Relaxed structures: amorphous Al49La29Hf13Si9 oxynitride with 7% N

A learned potential made each cell by melting and quenching, and DFT then relaxed it at 0 K.

A cell of the glass, with its volume free (Al19Hf5La11N4O57Si4), relaxed in r2SCAN+rVV10:
100
Lattice="10.9726 0 0 0 10.9726 0 0 0 10.9726" pbc="T T T"
Al 7.571 3.179 0.024
O 0.56 2.588 0.109
O 4.023 5.487 0.164
O 5.463 8.706 0.35
Al 0.047 4.312 0.554
La 9.479 8.312 0.661
O 7.27 4.722 0.926
La 3.047 9.508 1.124
N 8.214 10.508 1.067
O 1.138 5.585 1.152
Al 1.821 1.734 1.318
O 3.517 2.221 1.28
Al 2.879 5.725 1.406
O 7.673 2.207 1.595
O 0.567 8.907 1.627
O 9.702 4.178 1.726
O 7.584 7.145 1.742
O 2.812 7.312 2.097
Si 8.401 0.837 2.171
Al 8.374 5.464 2.163
La 5.531 3.488 2.404
O 1.891 0.363 2.506
O 1.098 3.163 2.474
N 10.031 1.142 2.629
La 6.625 9.235 2.625
O 3.355 4.591 2.677
O 9.835 6.636 2.718
O 4.492 9.921 2.836
Al 10.303 2.935 2.853
Hf 0.967 7.128 2.965
Hf 0.164 10.367 3.114
O 9.425 9.252 3.42
O 7.521 0.438 3.515
Si 2.038 4.095 3.518
O 7.544 4.671 3.534
O 1.43 8.78 4.034
O 5.302 2.036 4.068
Al 9.274 7.667 4.092
N 1.335 5.443 4.219
La 3.55 0.305 4.44
O 2.488 2.832 4.46
O 9.958 3.43 4.493
O 7.59 7.561 4.644
Al 6.665 1.26 4.836
Al 8.354 3.989 4.911
O 0.569 10.892 5.08
O 10.616 7.34 5.178
O 7.729 2.488 5.621
O 5.615 5.859 5.678
O 6.053 10.853 5.722
Al 0.695 6.036 5.822
Si 7.088 6.53 5.814
La 10.382 1.613 6.095
Si 2.627 3.055 6.083
O 8.192 5.345 6.062
Hf 0.982 9.113 6.059
O 3.031 9.632 6.159
O 3.516 4.345 6.313
O 3.158 1.606 6.514
O 1.127 3.376 6.596
O 1.753 7.237 6.744
Al 5.099 4.636 6.878
La 4.145 7.768 7.13
O 9.974 9.223 7.079
La 7.499 9.766 7.132
O 7.03 7.396 7.186
O 8.631 0.813 7.425
O 5.923 3.138 7.46
O 0.078 5.641 7.459
O 9.532 3.49 7.579
Hf 7.858 2.57 7.947
O 1.28 9.903 8.031
La 3.168 0.236 8.308
La 8.913 6.008 8.421
O 4.978 9.412 8.42
O 0.572 1.719 8.495
Hf 0.41 3.754 8.523
Al 1.249 6.754 8.515
N 4.942 5.371 8.567
Al 10.724 9.384 8.662
O 1.854 5.049 9.132
O 2.874 7.335 9.129
O 3.877 2.54 9.238
Al 5.384 3.632 9.166
O 10.946 7.746 9.312
O 7.347 4.119 9.352
O 7.221 10.352 9.402
Al 3.439 5.681 9.495
O 8.161 7.485 9.93
O 10.145 10.613 9.893
O 8.377 1.904 9.953
O 10.269 4.701 9.979
Al 5.66 9.843 9.996
Al 0.383 1.042 10.079
Al 8.43 0.181 10.342
O 4.552 0.128 10.504
O 1.838 0.441 10.829
Al 4.315 1.833 10.777
O 5.778 2.84 10.817
La 6.262 6.545 10.758

A cell of the glass, with its volume free (Al19Hf5La11N4O55Si3), relaxed in r2SCAN+rVV10:
97
Lattice="10.9248 0 0 0 10.9248 0 0 0 10.9248" pbc="T T T"
O 2.984 2.001 0.098
O 2.529 6.343 0.262
O 6.413 0.331 0.624
La 7.481 5.492 0.598
Al 1.614 1.09 0.739
Si 9.788 8.245 0.725
O 2.162 10.354 0.695
O 9.426 4.154 1.098
La 0.33 5.591 1.105
La 5.761 9.211 1.422
O 8.353 8.557 1.48
O 6.726 3.308 1.7
O 0.061 7.879 1.795
La 4.621 2.739 1.858
O 3.582 8.497 1.943
O 5.51 6.287 1.965
Hf 3.443 6.484 2.066
La 7.742 1.239 2.434
O 1.276 1.511 2.376
Al 2.645 9.968 2.364
O 3.169 4.506 2.52
O 3.971 0.162 2.777
Al 9.235 4.092 2.903
O 9.556 10.664 2.983
Al 8.706 9.147 3.139
O 9.582 2.409 3.196
O 7.941 5.37 3.24
O 1.849 6.772 3.261
O 10.642 5.012 3.468
Al 6.256 5.817 3.519
O 7.032 9.538 3.539
O 1.299 9.757 3.483
Al 0.577 8.098 3.616
Hf 0.083 0.893 3.837
O 5.962 1.568 3.902
O 9.71 8.043 3.976
Al 4.74 0.356 4.343
La 1.78 4.505 4.449
O 5.657 7.247 4.428
O 5.426 4.713 4.636
O 1.058 2.398 5.045
O 4.646 9.64 5.04
Al 6.393 8.897 5.123
O 9.464 1.091 5.418
La 9.352 6.183 5.423
O 0.588 7.762 5.587
O 4.1 1.334 5.683
O 8.492 3.903 5.742
O 7.582 7.764 5.892
O 0.869 0.028 5.955
La 6.286 2.883 6.014
O 3.054 6.081 6.004
Hf 4.987 6.188 6.074
O 6.869 10.382 6.137
Al 9.344 2.566 6.44
Al 8.406 0.147 6.454
Al 1.03 1.66 6.65
O 0.669 5.328 6.6
Al 3.989 9.193 6.605
Al 1.653 6.884 6.802
Hf 0.424 9.348 6.939
O 5.181 7.983 7.065
O 2.42 8.618 7.054
O 9.327 9.66 7.068
Si 3.953 1.109 7.279
O 5.72 4.851 7.349
O 8.013 1.678 7.364
Al 8.152 8.326 7.448
N 10.763 2.684 7.602
O 2.473 1.731 7.686
O 9.161 6.934 7.755
O 4.08 10.493 7.764
Al 0.68 4.266 7.992
N 5.035 2.004 8.208
O 0.805 7.392 8.416
O 7.061 8.859 8.682
O 2.289 4.426 8.791
O 0.595 10.29 8.767
O 3.825 7.002 8.932
Al 5.533 7.848 8.955
Al 6.009 4.791 9.08
Al 10.233 6.588 9.061
La 6.503 0.131 9.21
Hf 3.527 2.857 9.34
O 10.657 4.877 9.338
O 8.971 0.418 9.535
O 7.449 3.971 9.63
O 6.37 6.445 9.621
La 9.346 2.84 9.737
Al 3.321 5.592 9.773
La 2.52 8.818 9.837
Si 10.448 10.815 9.904
O 4.908 9.1 10.119
N 4.588 4.326 10.19
O 0.201 1.211 10.622
N 9.634 6.868 10.74
O 10.342 9.559 10.896

A cell of the glass, with its volume free (Al19Hf5La12N5O57Si4), relaxed in r2SCAN+rVV10:
102
Lattice="11.1446 0 0 0 11.1446 0 0 0 11.1446" pbc="T T T"
O 1.817 4.262 0.071
Si 3.183 5.107 0.193
Hf 5.951 2.911 0.381
O 8.806 9.465 0.52
O 2.508 10.893 0.639
La 9.457 4.935 0.666
O 4.847 7.975 0.834
Al 5.665 9.56 0.988
La 0.303 1.042 1.056
Al 3.554 1.161 1.112
O 2.194 8.268 1.148
Al 8.243 11.136 1.052
O 6.994 1.313 1.229
O 7.085 4.335 1.269
La 10.981 8.295 1.434
O 2.165 2.094 1.707
O 3.402 5.593 1.753
O 4.572 10.763 1.843
O 10.384 3.119 2.028
O 6.952 10.16 2.126
O 4.766 2.204 2.157
O 11.013 6.027 2.174
Al 4.481 6.905 2.293
O 9.33 0.514 2.403
Al 5.956 0.586 2.527
Hf 2.796 9.64 2.488
O 0.791 10.342 2.584
La 1.496 4.178 2.704
Al 6.969 4.902 2.891
O 8.569 5.435 3.136
O 5.716 6.084 3.224
Al 9.789 2.041 3.277
O 4.165 8.3 3.267
O 9.842 8.169 3.481
Al 4.888 2.558 3.88
O 2.875 0.1 3.969
O 0.233 1.52 3.967
O 6.217 3.759 4.005
Al 1.116 0.019 4.117
Hf 10.071 6.217 4.108
O 1.953 8.661 4.211
La 8.547 9.901 4.173
N 5.727 0.936 4.323
O 0.319 4.81 4.507
O 3.146 6.123 4.615
O 8.883 2.262 4.719
Al 3.528 7.943 4.988
Al 4.286 0.036 5.059
N 3.827 3.37 5.141
Hf 4.968 5.272 5.077
O 7.487 8.323 5.415
O 4.522 9.526 5.481
O 0.486 10.455 5.611
Al 1.009 8.758 5.696
O 5.015 7.148 5.909
O 10.934 7.494 5.913
La 7.038 2.416 6.044
O 9.236 5.438 5.965
Al 5.908 8.655 6.167
La 10.612 1.501 6.311
La 1.519 5.541 6.328
O 8.736 10.951 6.277
O 3.846 0.948 6.505
Si 3.335 2.538 6.561
O 6.102 4.576 6.598
O 2.416 8.082 6.636
O 1.709 2.661 6.772
La 8.801 7.575 7.244
Si 9.47 4.682 7.406
O 8.898 3.125 7.455
O 11.049 4.483 7.749
N 6.405 9.514 7.685
Al 7.876 10.567 7.779
O 3.14 5.825 7.872
O 4.01 2.972 8.007
Al 3.268 7.637 8.209
O 7.3 1.029 8.288
O 8.659 5.608 8.45
O 10.389 1.07 8.59
La 5.264 5.091 8.674
O 4.97 7.432 8.739
La 4.624 0.456 8.841
N 9.079 9.492 8.915
La 1.316 3.019 9.189
Al 6.068 8.674 9.258
O 2.175 0.85 9.352
Hf 8.704 2.244 9.37
N 2.932 9.041 9.45
Al 10.083 10.813 9.623
O 7.034 3.222 9.904
O 7.365 7.735 9.984
Al 1.966 10.421 10.124
O 10.168 3.291 10.276
Si 8.759 8.483 10.33
O 3.114 6.399 10.402
O 5.807 9.981 10.453
O 0.265 10.263 10.587
O 9.077 0.706 10.746
O 4.545 1.553 10.834
O 9.82 7.306 10.756
O 4.531 4.291 10.914
Al 3.302 8.027 10.929

A cell of the glass, with its volume free (Al19Hf5La11N4O55Si3), relaxed in r2SCAN+rVV10:
97
Lattice="10.7673 0 0 0 10.7673 0 0 0 10.7673" pbc="T T T"
La 10.288 0.677 0.028
O 7.973 1.603 0.125
O 7.35 6.151 0.238
O 3.771 3.065 0.331
O 2.865 10.436 0.281
Al 5.526 2.893 0.392
La 8.582 4.097 0.511
O 4.248 6.129 0.523
O 5.365 1.178 0.79
O 1.695 6.938 0.775
O 5.918 8.24 0.995
O 1.666 2.065 1.074
Al 0.488 8.147 1.266
O 9.663 7.429 1.524
La 3.582 8.435 1.451
Hf 3.555 0.995 1.67
O 10.609 4.013 1.718
La 6.891 10.408 1.721
O 6.25 3.675 1.777
La 2.291 4.843 1.805
Al 0.433 2.517 2.358
N 10.327 0.915 2.488
La 6.181 6.376 2.5
O 4.537 10.259 2.639
N 1.227 8.814 2.806
O 8.342 5.196 2.988
Al 9.151 6.85 3.101
Al 5.435 3.432 3.316
O 4.407 4.875 3.3
O 4.151 2.249 3.356
Al 0.707 10.475 3.361
O 2.273 0.525 3.616
O 1.507 3.15 3.659
O 4.14 7.608 3.68
O 7.724 7.687 3.714
O 7.685 0.543 3.789
Al 9.326 1.187 4.085
O 9.384 2.999 4.074
O 2.133 5.971 4.123
Al 1.241 7.552 4.129
Si 8.23 4.157 4.313
O 10.44 6.762 4.263
Al 2.696 2.054 4.372
O 6.744 3.558 4.446
Al 3.902 6.017 4.545
O 10.472 10.648 4.846
La 3.924 9.556 5.077
La 0.347 4.587 5.22
O 5.515 6.22 5.39
Al 7.253 0.392 5.483
O 8.781 5.03 5.559
O 1.708 8.188 5.701
O 5.577 0.592 5.831
O 8.734 1.319 6.047
La 7.505 7.417 6.086
O 7.929 9.652 6.098
N 2.634 2.114 6.177
O 3.73 4.674 6.234
O 5.311 8.596 6.585
Hf 9.818 10.158 6.702
Al 5.224 5.427 6.905
O 0.005 2.753 7.11
Si 3.439 3.281 7.098
Al 0.797 7.591 7.088
O 9.904 8.209 7.246
O 0.8 5.807 7.314
Al 1.376 1.56 7.408
O 6.702 4.638 7.389
O 0.939 10.604 7.445
Al 5.074 0.885 7.484
Al 9.145 2.09 7.708
N 4.852 2.666 7.813
O 3.757 10.486 7.768
O 7.427 2.17 8.178
Si 6.327 3.367 8.303
O 2.427 3.681 8.343
Al 5.389 9.088 8.271
O 9.193 0.397 8.43
O 4.76 6.035 8.47
O 1.674 8.157 8.496
O 6.14 10.719 8.616
Hf 0.172 4.349 8.742
O 6.814 7.975 8.73
Hf 2.38 9.949 9.099
O 1.753 1.355 9.202
O 9.725 2.888 9.327
Al 7.615 0.551 9.447
La 2.684 6.27 9.353
O 4.169 8.507 9.513
O 9.741 5.615 9.558
O 6.309 3.763 9.874
La 9.002 7.835 9.894
Hf 5.763 6.894 10.118
Al 2.301 2.773 10.171
O 1.392 4.332 10.336
O 8.152 9.919 10.52
O 0.269 9.246 10.635

A cell of the glass, with its volume free (Al19Hf5La11N4O57Si4), relaxed in r2SCAN+rVV10:
100
Lattice="10.855 0 0 0 10.855 0 0 0 10.855" pbc="T T T"
O 6.338 0.942 0.199
O 7.559 9.262 0.242
O 0.348 6.149 0.483
O 3.589 1.668 0.552
O 0.733 8.89 0.581
Al 3.502 8.144 0.699
O 7.596 3.831 0.804
La 9.62 10.521 0.776
Al 7.672 2.057 0.964
O 1.056 3.099 0.988
La 3.319 3.962 1.321
O 6.597 6.195 1.353
O 3.786 6.519 1.357
O 0.947 0.632 1.516
Al 0.209 7.533 1.583
N 9.351 1.926 1.981
Si 7.003 4.772 1.983
O 3.489 9.24 2.054
La 4.926 0.431 2.276
Al 0.285 2.116 2.252
O 9.608 8.359 2.253
La 6.965 8.176 2.391
O 6.8 1.814 2.627
O 5.684 4.231 2.743
O 8.254 4.986 3.028
O 1.338 7.427 2.977
O 7.918 10.292 3.046
La 1.659 10.063 3.21
O 3.348 1.132 3.662
Hf 8.391 1.375 3.755
O 3.38 4.031 3.803
La 3.736 6.967 3.751
Al 9.287 9.252 3.82
O 0.954 2.488 3.858
O 10.029 0.077 4.098
O 5.301 8.648 4.068
O 10.462 5.73 4.214
Al 2.651 2.56 4.395
Al 5.085 4.15 4.398
Si 9.169 4.753 4.36
O 9.494 3.178 4.623
Al 0.603 7.134 4.62
O 8.093 8.156 4.608
O 10.74 8.734 4.734
N 5.188 5.74 5.243
O 5.406 2.813 5.443
O 1.632 10.524 5.469
Al 0.254 2.786 5.564
O 2.085 7.122 5.623
O 8.36 5.296 5.653
Al 10.754 10.58 5.721
O 7.634 1.336 5.778
Al 8.58 7.01 5.796
O 2.195 2.658 6.104
O 5.243 0.323 6.174
Si 6.134 1.689 6.35
La 5.998 8.947 6.319
O 10.598 1.367 6.456
O 10.191 7.022 6.629
O 0.339 4.164 6.684
Si 4.975 5.621 6.875
O 9.591 9.874 6.863
La 3.022 0.519 7.014
O 7.672 7.363 7.222
O 3.452 5.17 7.421
Al 10.457 5.481 7.494
O 4.796 7.139 7.542
Hf 2.646 7.372 7.562
O 3.641 9.168 7.563
Al 10.246 8.494 7.666
O 6.12 4.994 7.883
O 6.245 2.051 7.953
O 1.078 8.763 8.025
La 8.911 1.036 8.099
Hf 2.028 3.796 8.091
Al 7.615 5.868 8.196
O 1.039 5.973 8.432
O 9.126 5.036 8.526
O 7.249 9.773 8.673
N 3.057 2.197 8.815
O 4.88 0.008 9.158
O 0.527 2.895 9.242
O 9.721 8.425 9.335
Al 3.803 9.445 9.335
Al 7.992 8.386 9.549
O 0.044 0.143 9.699
Hf 4.936 2.039 9.659
O 7.279 6.793 9.662
Al 0.957 9.399 9.734
N 2.804 7.689 9.838
O 2.423 10.428 9.814
O 2.598 4.782 10.053
La 5.108 6.018 10.061
Al 1.637 6.242 10.121
Al 6.264 10.212 10.131
O 8.672 1.811 10.278
Hf 1.682 1.479 10.363
O 5.106 3.804 10.588
La 9.901 3.968 10.707
O 4.967 8.896 10.679

A cell of the glass, with its volume free (Al19Hf5La11N4O55Si3), relaxed in r2SCAN+rVV10:
97
Lattice="10.8063 0 0 0 10.8063 0 0 0 10.8063" pbc="T T T"
Al 2.683 0.966 0.042
O 5.308 7.803 0.031
O 2.685 8.061 0.079
O 4.284 1.837 0.203
O 8.362 3.698 0.723
O 7.573 6.961 0.774
Al 1.295 8.863 0.764
Al 5.795 0.966 0.959
La 9.746 6.707 0.988
O 1.95 10.521 1.188
La 9.053 0.512 1.259
La 0.387 3.445 1.58
O 5.605 4.847 1.595
Al 7.096 3.899 1.946
O 0.828 7.712 1.968
O 6.308 2.342 2.124
O 6.889 10.715 2.199
O 4.424 0.323 2.32
O 9.541 9.427 2.287
O 2.103 4.388 2.679
Al 2.673 0.095 2.809
O 10.321 5.238 2.818
La 6.123 6.836 2.783
La 4.041 3.311 2.873
O 2.141 1.736 3.033
O 9.734 1.89 2.991
Si 5.662 10.54 3.249
O 7.665 4.698 3.425
O 3.765 6.977 3.395
O 8.647 7.348 3.534
O 5.459 9.004 3.644
La 1.553 6.421 3.689
Si 9.396 8.811 3.776
Al 9.059 5.642 3.946
N 2.657 9.782 4.214
Al 3.907 8.447 4.286
O 5.697 0.603 4.61
O 10.791 8.635 4.582
La 7.943 1.503 4.704
La 0.664 2.446 4.836
O 8.537 9.805 4.786
O 4.392 4.039 5.103
O 6.096 6.387 5.172
Al 1.158 9.749 5.306
O 9.931 5.922 5.458
O 0.257 0.406 5.746
O 1.519 4.516 5.662
Al 5.928 4.71 5.872
O 9.358 2.855 5.963
O 4.216 8.231 6.026
O 6.651 3.019 6.103
O 1.552 7.159 6.144
O 2.69 2.066 6.421
La 4.207 0.219 6.461
Al 8.676 9.533 6.562
Al 0.668 5.728 6.667
O 7.959 7.907 6.709
Hf 3.176 4.045 6.764
O 7.595 5.175 6.793
Al 8.824 6.381 6.787
O 2.084 9.722 6.895
Al 8.101 3.502 6.983
Hf 5.901 7.305 7.038
Al 2.731 8.083 6.977
O 7.803 0.128 7.151
O 4.856 5.382 7.279
O 9.995 9.382 7.766
O 10.093 5.812 7.891
La 0.828 0.781 8.079
O 1.868 5.33 8.058
O 5.368 1.27 8.23
N 5.493 9.202 8.15
O 0.572 3.124 8.365
O 3.205 7.562 8.556
O 3.423 3.33 8.738
O 8.654 3.41 8.7
O 6.704 6.764 8.843
Hf 6.705 10.697 8.841
Al 10.193 4.33 8.919
Al 4.758 2.415 9.372
Si 9.848 9.313 9.404
O 2.834 10.77 9.414
Al 1.844 3.834 9.565
O 6.061 3.54 9.666
Hf 1.667 6.624 9.737
Hf 4.134 9.093 9.796
O 8.175 9.149 9.765
O 10.172 0.043 9.928
Al 7.647 3.016 10.093
La 4.983 5.543 10.052
Al 6.972 7.839 10.207
N 0.12 8.253 10.164
N 0.238 4.988 10.386
O 7.3 1.303 10.468
O 2.785 5.165 10.526
O 1.638 2.34 10.644
O 5.489 10.408 10.595
